Relaxed structures: Fm-3m Au(100) on I4/m Ba2CaWO6(001)

4 cells of Au(100) on 1 of Ba2CaWO6(001), with [01-1] along [100]; the film is strained by +1.9% and +1.9% in the plane and −3.5% along its normal. The learned potential PET-MAD placed the film on the substrate, for up to three pairs of terminations. DFT then relaxed up to 6 Å on each side of the interface, with the rest of the substrate held and the rest of the film rigid, and the same atoms of each slab alone.

The slab of I4/m Ba2CaWO6(001) alone (10 Ba, 5 Ca, 30 O and 5 W atoms), relaxed in r2SCAN+rVV10:
50
Lattice="5.9248 0 0 0 5.9248 0 0 0 33.6" pbc="T T F"
Ca 2.965 2.96 7.213
O 1.341 1.306 7.383
O 4.62 1.337 7.393
O 1.31 4.583 7.399
O 4.59 4.616 7.4
W 0.003 0 7.601
O 0.006 0.006 9.407
Ba 2.967 0 9.378
Ba 0.004 2.962 9.375
O 2.962 2.955 9.565
O 4.269 1.552 11.53
O 1.556 1.654 11.528
W 2.962 2.96 11.501
O 4.37 4.267 11.52
O 1.655 4.366 11.523
Ca 0 5.922 11.607
O 2.962 2.962 13.449
Ba 2.962 0 13.623
Ba 0 2.962 13.623
O 0 0 13.798
W 0 0 15.719
O 1.396 1.32 15.719
O 4.605 1.396 15.719
Ca 2.962 2.962 15.719
O 1.32 4.529 15.719
O 4.529 4.605 15.719
O 0 0 17.64
Ba 2.962 0 17.814
Ba 0 2.962 17.814
O 2.962 2.962 17.989
Ca 0 0 19.91
O 1.566 1.643 19.91
O 4.282 1.566 19.91
W 2.962 2.962 19.91
O 4.359 4.282 19.91
O 1.643 4.359 19.91
O 2.954 2.975 21.831
Ba 2.968 0.004 21.97
Ba 0.001 2.969 21.966
O 0.011 5.835 22.185
O 4.73 1.512 23.992
O 1.512 1.169 24.06
O 4.376 4.748 24.145
W 5.91 5.918 24.116
Ca 2.929 2.972 24.161
O 1.143 4.385 24.178
O 5.889 0.102 26.03
Ba 2.953 0.141 26.077
Ba 5.742 2.924 26.073
O 3.236 2.638 26.377

The strained slab of Fm-3m Au(100) alone (24 Au atoms), relaxed in r2SCAN+rVV10:
24
Lattice="5.9248 0 0 0 5.9248 0 0 0 23.04" pbc="T T F"
Au 2.823 2.832 6.558
Au 5.784 2.829 6.56
Au 2.82 5.793 6.56
Au 5.783 5.792 6.561
Au 1.335 1.347 8.525
Au 4.296 1.347 8.525
Au 1.335 4.308 8.525
Au 4.296 4.309 8.525
Au 2.812 2.829 10.526
Au 5.775 2.828 10.525
Au 2.812 5.791 10.525
Au 5.775 5.791 10.525
Au 1.33 1.347 12.517
Au 4.292 1.347 12.517
Au 1.33 4.31 12.517
Au 4.292 4.31 12.517
Au 2.812 2.825 14.517
Au 5.774 2.825 14.517
Au 2.812 5.787 14.517
Au 5.774 5.787 14.517
Au 1.334 1.345 16.482
Au 4.296 1.345 16.482
Au 1.334 4.307 16.482
Au 4.296 4.307 16.482

The interface (24 Au, 10 Ba, 5 Ca, 30 O and 5 W atoms), relaxed in r2SCAN+rVV10:
74
Lattice="5.9248 0 0 0 5.9248 0 0 0 44.8" pbc="T T F"
O 0.256 5.586 6.639
Ba 5.882 3.109 6.929
Ba 2.755 5.876 6.94
O 2.94 3.073 6.991
O 4.087 1.411 8.843
Ca 5.881 0.01 8.866
O 1.399 1.8 8.858
W 2.94 2.955 8.905
O 4.487 4.112 8.971
O 1.785 4.493 9.025
O 2.957 2.867 10.835
Ba 2.966 0.006 11.059
Ba 0.012 2.97 11.052
O 5.916 0.013 11.197
W 0 0 13.116
O 1.396 1.32 13.116
O 4.605 1.396 13.116
Ca 2.962 2.962 13.116
O 1.32 4.529 13.116
O 4.529 4.605 13.116
O 0 0 15.037
Ba 2.962 0 15.211
Ba 0 2.962 15.211
O 2.962 2.962 15.385
Ca 0 0 17.307
O 1.566 1.643 17.307
O 4.282 1.566 17.307
W 2.962 2.962 17.307
O 4.359 4.282 17.307
O 1.643 4.359 17.307
O 2.962 2.962 19.228
Ba 2.962 0 19.402
Ba 0 2.962 19.402
O 0 0 19.576
Ca 2.959 2.961 21.424
O 1.448 1.26 21.508
O 4.66 1.45 21.498
O 1.258 4.472 21.504
O 4.47 4.662 21.492
W 5.92 5.923 21.52
O 5.91 5.919 23.448
O 2.977 2.971 23.645
Ba 5.92 2.963 23.628
Ba 2.959 5.923 23.627
W 2.958 2.962 25.452
O 1.614 1.641 25.559
O 4.277 1.617 25.588
O 1.635 4.302 25.575
O 4.3 4.282 25.599
Ca 5.922 0 25.831
Au 1.49 1.503 28.267
Au 4.417 1.5 28.261
Au 1.491 4.428 28.267
Au 4.418 4.428 28.262
Au 2.954 0.003 30.227
Au 5.914 0.003 30.191
Au 5.913 2.965 30.227
Au 2.955 2.965 30.265
Au 1.464 1.478 32.225
Au 4.439 1.478 32.227
Au 1.464 4.453 32.225
Au 4.439 4.453 32.227
Au 2.951 0.003 34.216
Au 5.914 0.003 34.216
Au 2.951 2.965 34.216
Au 5.914 2.965 34.216
Au 1.471 1.481 36.216
Au 4.433 1.481 36.216
Au 1.471 4.443 36.216
Au 4.433 4.443 36.216
Au 2.955 0.001 38.18
Au 5.918 0.001 38.18
Au 2.955 2.963 38.18
Au 5.918 2.963 38.18

The slab of I4/m Ba2CaWO6(001) alone (10 Ba, 5 Ca, 30 O and 5 W atoms), relaxed in r2SCAN+rVV10:
50
Lattice="5.9248 0 0 0 5.9248 0 0 0 33.6" pbc="T T F"
O 0.256 5.586 7.209
Ba 5.882 3.109 7.499
Ba 2.755 5.876 7.51
O 2.94 3.073 7.56
Ca 5.881 0.01 9.436
O 4.087 1.411 9.413
O 1.399 1.8 9.428
W 2.94 2.955 9.474
O 4.487 4.112 9.54
O 1.785 4.493 9.594
O 2.957 2.867 11.405
Ba 2.966 0.006 11.629
Ba 0.012 2.97 11.621
O 5.916 0.013 11.766
W 0 0 13.685
O 1.396 1.32 13.685
O 4.605 1.396 13.685
Ca 2.962 2.962 13.685
O 1.32 4.529 13.685
O 4.529 4.605 13.685
O 0 0 15.607
Ba 2.962 0 15.781
Ba 0 2.962 15.781
O 2.962 2.962 15.955
Ca 0 0 17.876
O 1.566 1.643 17.876
O 4.282 1.566 17.876
W 2.962 2.962 17.876
O 4.359 4.282 17.876
O 1.643 4.359 17.876
O 2.962 2.962 19.798
Ba 2.962 0 19.972
Ba 0 2.962 19.972
O 0 0 20.146
Ca 2.961 2.961 21.986
O 1.484 1.219 22.079
O 4.703 1.484 22.075
O 1.219 4.438 22.075
O 4.438 4.703 22.069
W 5.923 5.923 22.091
O 5.918 5.919 24.033
Ba 2.96 0 24.221
Ba 0 2.962 24.221
O 2.972 2.969 24.191
W 2.963 2.963 25.991
O 4.265 1.622 26.209
O 1.62 1.654 26.184
O 1.654 4.298 26.205
O 4.301 4.268 26.205
Ca 5.923 5.924 26.393
